Relaxed surfaces of SnWO4 (P213)

Miller indices refer to the conventional cell with roughly a = 7.3 Å. A slab's termination, or an adsorbate's site, needn't be the most stable one. Unless it was free, the lattice is the bulk crystal's, which may come from another functional.

A (201) slab (64 O, 16 Sn and 16 W atoms), relaxed in r2SCAN with the first 42 atoms held:
96
Lattice="7.361 0 0 0 16.4597 0 0 0 28.9253" pbc="T T F"
O 2.219 14.16 11.679
Sn 2.484 0.535 11.953
W 4.885 6.045 12.024
O 0.365 0.15 12.271
W 2.476 9.906 12.532
O 5.142 1.332 12.647
O 0.994 5.268 12.574
O 5.334 14.932 12.587
O 2.027 2.521 12.72
O 5.708 7.355 12.914
O 1.461 8.544 12.986
O 1.653 11.404 13.046
O 4.675 4.607 13.06
W 6.157 16.429 13.101
O 4.046 9.726 13.362
W 1.204 3.83 13.609
Sn 6.164 9.341 13.68
O 5.9 12.175 13.954
O 2.686 16.456 14.052
Sn 1.197 13.208 14.175
O 6.996 3.275 14.252
O 3.315 13.185 14.674
Sn 4.877 3.251 14.751
O 6.367 0.004 14.873
O 2.219 4.285 14.971
Sn 2.484 7.119 15.245
W 4.885 12.629 15.316
O 0.365 6.734 15.563
W 2.476 0.03 15.824
O 5.334 5.056 15.879
O 5.142 7.916 15.939
O 0.994 11.852 15.866
O 2.027 9.105 16.012
O 5.708 13.939 16.206
O 1.653 1.528 16.338
O 1.461 15.128 16.278
W 6.157 6.553 16.393
O 4.675 11.191 16.352
O 4.046 16.31 16.654
W 1.204 10.414 16.901
Sn 6.164 15.925 16.972
O 5.9 2.299 17.246
O 6.112 15.62 7.537
O 2.989 3.49 7.618
Sn 1.329 0.31 7.749
O 3.451 0.127 8.041
Sn 2.508 10.461 8.72
W 4.963 15.971 8.78
O 0.42 10.147 9.003
W 2.505 3.289 9.244
O 1.419 1.828 9.304
O 5.371 8.56 9.349
O 1.172 15.286 9.27
O 2.117 12.475 9.384
O 5.111 11.382 9.511
O 4.613 14.494 9.724
O 5.701 0.779 9.83
O 1.601 4.728 9.79
W 6.191 9.989 9.854
O 3.956 3.01 10.294
W 1.275 13.787 10.252
O 5.934 5.526 10.727
O 2.699 9.894 10.758
O 7.027 13.25 10.788
Sn 5.925 2.634 10.852
Sn 1.179 6.55 10.868
Sn 4.905 12.993 11.242
O 3.296 6.554 11.382
O 6.43 9.954 11.639
O 2.75 6.506 17.287
O 6.976 9.905 17.544
Sn 1.225 3.467 17.683
O 3.347 3.209 18.137
Sn 4.859 9.91 18.057
Sn 2.245 13.826 18.074
O 6.379 6.566 18.167
O 2.254 10.933 18.199
O 0.276 13.45 18.631
W 4.956 2.673 18.674
W 2.51 6.471 19.072
O 5.281 11.731 19.135
O 2.02 15.68 19.096
O 0.932 1.966 19.202
O 1.43 5.077 19.414
O 5.797 3.985 19.542
O 1.691 7.899 19.576
O 5.099 14.632 19.621
O 4.853 1.173 19.656
W 6.185 13.171 19.681
O 4.101 6.312 19.922
W 1.282 0.489 20.145
Sn 6.188 5.999 20.205
O 7.131 16.332 20.884
Sn 5.009 16.15 21.176
O 6.669 12.969 21.308
O 2.431 0.84 21.388

A (302) slab (96 O, 24 Sn and 24 W atoms), relaxed in r2SCAN with the first 70 atoms held:
144
Lattice="7.361 0 0 0 26.5405 0 0 0 29.062" pbc="T T F"
O 4.675 13.423 11.669
Sn 1.197 5.486 11.8
W 2.476 18.746 11.803
O 5.708 16.167 11.865
O 2.686 8.724 12.082
W 1.204 12.583 12.118
O 1.461 17.338 12.084
Sn 2.484 25.852 12.107
O 3.315 5.401 12.293
O 0.365 25.43 12.375
O 1.653 20.168 12.498
O 5.334 23.726 12.48
O 4.046 18.464 12.604
O 6.996 11.952 12.686
O 5.142 0.015 12.895
W 4.885 4.77 12.861
O 6.367 8.63 12.897
Sn 6.164 18.042 12.872
O 2.027 1.186 13.114
Sn 4.877 11.867 13.178
W 6.157 25.148 13.176
O 0.994 3.931 13.31
O 2.219 12.865 13.526
O 5.9 20.821 13.495
O 4.675 3.215 13.71
W 2.476 8.538 13.844
Sn 1.197 21.819 13.842
O 5.708 5.959 13.906
O 1.461 7.13 14.126
Sn 2.484 15.644 14.149
O 2.686 25.056 14.123
W 1.204 2.376 14.159
O 3.315 21.734 14.334
O 0.365 15.222 14.417
O 1.653 9.96 14.54
O 5.334 13.518 14.522
O 4.046 8.256 14.645
O 6.996 1.744 14.728
Sn 6.164 7.834 14.913
O 5.142 16.348 14.936
W 4.885 21.103 14.903
O 6.367 24.962 14.939
Sn 4.877 1.659 15.22
W 6.157 14.94 15.218
O 2.027 17.519 15.156
O 0.994 20.263 15.352
O 5.9 10.613 15.536
O 2.219 2.657 15.567
O 4.675 19.547 15.752
Sn 1.197 11.611 15.884
O 5.708 22.292 15.948
W 2.476 24.871 15.886
Sn 2.484 5.436 16.19
O 2.686 14.848 16.165
W 1.204 18.708 16.201
O 1.461 23.463 16.167
O 3.315 11.526 16.376
O 0.365 5.014 16.458
O 5.334 3.31 16.564
O 1.653 26.293 16.582
O 4.046 24.589 16.687
O 6.996 18.077 16.769
W 4.885 10.895 16.944
O 5.142 6.14 16.978
O 6.367 14.754 16.98
Sn 6.164 24.167 16.955
O 2.027 7.311 17.197
W 6.157 4.732 17.259
Sn 4.877 17.992 17.261
O 0.994 10.056 17.393
O 6.01 25.023 7.529
Sn 1.266 26.212 7.983
Sn 2.511 19.856 8.101
O 2.93 2.746 8.177
O 3.376 25.949 8.223
O 0.422 19.522 8.336
O 5.385 17.89 8.406
W 4.912 25.257 8.84
O 5.078 20.624 9.025
W 6.189 19.218 9.144
O 2.127 21.725 9.091
O 1.092 24.504 9.263
O 5.91 14.714 9.459
O 4.583 23.688 9.638
O 1.387 0.951 9.734
W 2.489 2.406 9.793
O 2.677 18.928 10.044
O 5.704 26.406 9.984
Sn 2.507 9.552 10.119
W 1.226 22.913 10.076
Sn 1.161 15.888 10.154
O 3.25 15.602 10.284
O 5.414 7.494 10.438
O 0.385 9.238 10.359
O 1.619 3.795 10.491
O 6.99 22.268 10.519
O 3.961 2.007 10.774
W 4.871 14.974 10.81
O 4.983 10.247 10.922
O 6.442 18.875 10.897
Sn 4.861 22.01 10.949
W 6.136 8.905 11.129
O 2.059 11.439 11.063
Sn 5.929 1.569 11.27
O 0.97 14.179 11.31
O 5.927 4.395 11.51
O 2.133 23.158 11.557
O 5.814 0.32 17.505
O 2.246 19.083 17.552
O 4.65 9.299 17.752
Sn 2.249 21.91 17.792
W 2.455 14.573 17.933
O 5.739 12.039 17.999
Sn 1.181 1.468 18.113
O 1.303 13.231 18.14
O 2.761 4.603 18.165
W 1.191 8.505 18.252
O 0.28 21.471 18.288
O 3.31 1.21 18.543
O 1.734 15.984 18.624
O 5.3 19.684 18.571
O 4.066 14.24 18.702
O 6.93 7.876 18.778
Sn 4.842 7.59 18.908
Sn 6.187 13.927 18.943
W 4.906 0.565 18.986
O 6.358 4.55 19.018
O 2.024 23.612 19.078
W 6.169 21.072 19.269
O 5.067 22.528 19.328
O 0.903 26.33 19.424
O 2.229 8.764 19.603
O 4.773 25.514 19.799
W 2.508 4.26 19.918
O 5.808 1.753 19.971
O 1.397 2.854 20.037
W 1.232 24.762 20.222
O 4.103 3.956 20.726
O 1.705 5.589 20.656
O 7.057 24.07 20.839
O 6.611 20.732 20.885
Sn 6.191 3.622 20.961
Sn 4.946 23.806 21.079
O 2.33 24.996 21.533

A (311) slab (80 O, 20 Sn and 20 W atoms), relaxed in r2SCAN with the first 55 atoms held:
120
Lattice="10.41 0 0 5.205 17.2631 0 0 0 28.205" pbc="T T F"
O 3.047 0.62 11.626
O 7.077 4.131 11.809
Sn 6.115 7.572 11.913
Sn 6.897 16.204 11.913
O 10.41 1.246 11.957
W 4.305 1.841 11.961
W 8.707 10.472 11.961
O 8.718 15.055 12.231
O 12.051 8.329 12.475
W 10.41 14.667 12.646
Sn 7.808 0.313 12.689
O 9.235 9.031 12.872
O 11.371 16.156 12.854
O 4.76 6.283 13.026
O 8.273 11.802 13.069
O 2.066 5.331 13.262
O 5.741 13.963 13.262
O 9.499 3.841 13.448
W 7.808 4.408 13.413
Sn 10.41 7.298 13.466
O 5.935 8.897 13.631
O 14.188 16.015 13.649
O 4.739 1.849 13.692
O 7.808 6.14 13.719
O 13.457 13.175 13.846
O 7.077 16.686 14.028
Sn 0.91 2.864 14.132
Sn 12.102 11.496 14.132
W 3.502 5.764 14.18
O 10.41 13.801 14.177
W 14.715 14.396 14.18
O 3.513 10.346 14.451
O 6.846 3.621 14.694
W 5.205 9.959 14.865
Sn 7.808 12.868 14.909
O 4.03 4.323 15.092
O 6.166 11.448 15.074
O 9.965 1.574 15.245
O 3.068 7.094 15.288
O 7.271 0.623 15.481
O 10.946 9.255 15.481
W 7.808 16.963 15.633
Sn 5.205 2.59 15.685
O 9.499 16.396 15.668
O 2.603 1.431 15.939
O 11.14 4.189 15.85
O 8.983 11.307 15.868
O 4.739 14.404 15.911
O 8.252 8.467 16.065
O 12.282 11.978 16.248
W 8.707 1.056 16.4
Sn 6.897 6.788 16.352
O 5.205 9.093 16.396
W 9.51 9.687 16.4
Sn 11.32 15.419 16.352
O 7.114 13.385 7.574
Sn 6.411 16.683 7.787
O 4.772 15.676 8.601
O 12.523 14.641 8.965
O 11.223 5.832 9.07
O 9.527 13.316 9.098
W 7.829 13.831 9.066
O 0.81 0.977 9.22
O 7.664 15.656 9.155
O 9.231 7.936 9.276
O 8.34 5.197 9.439
Sn 6.985 3.61 9.725
O 12.398 8.845 9.672
Sn 11.358 12.253 9.737
W 9.679 6.367 9.799
W 13.942 15.152 9.803
O 8.749 2.411 9.976
W 10.442 2.06 10.415
O 6.904 13.105 10.44
O 11.369 3.565 10.675
Sn 2.283 5.209 10.702
O 9.963 11.027 10.827
O 14.544 13.756 10.758
O 13.536 16.517 10.884
O 5.767 1.499 11.049
O 7.234 10.047 11.119
W 13.064 9.16 11.226
O 4.357 8.532 11.273
O 3.718 3.439 11.447
O 11.175 13.603 11.439
O 13.035 10.926 11.483
O 10.063 6.362 11.573
Sn 5.391 12.238 11.606
O 8.665 5.701 16.796
O 6.819 16.25 16.891
W 10.417 5.287 17.083
Sn 2.691 8.163 17.114
O 11.395 6.766 17.234
O 10.005 14.017 17.282
O 14.434 16.892 17.297
O 8.26 2.423 17.493
O 7.166 13.428 17.552
O 4.136 11.56 17.937
W 12.998 12.31 17.86
Sn 1.829 2.022 18.049
O 3.154 3.665 17.988
O 5.997 4.579 18
O 3.843 6.55 18.016
O 13.283 14.065 18.036
Sn 5.115 14.942 17.961
O 9.929 9.72 18.135
O 11.047 16.614 18.118
W 8.673 13.706 18.457
O 10.501 4.448 18.589
W 4.3 4.919 18.597
O 3.388 0.908 18.811
Sn 7.502 3.468 19.18
O 11.932 11.654 19.181
W 5.08 0.459 19.3
O 6.037 1.997 19.306
O 8.446 15.11 19.43
O 9.069 12.257 19.491
Sn 10.306 10.707 20.041
O 4.342 4.899 20.305
O 10.35 17.074 20.875
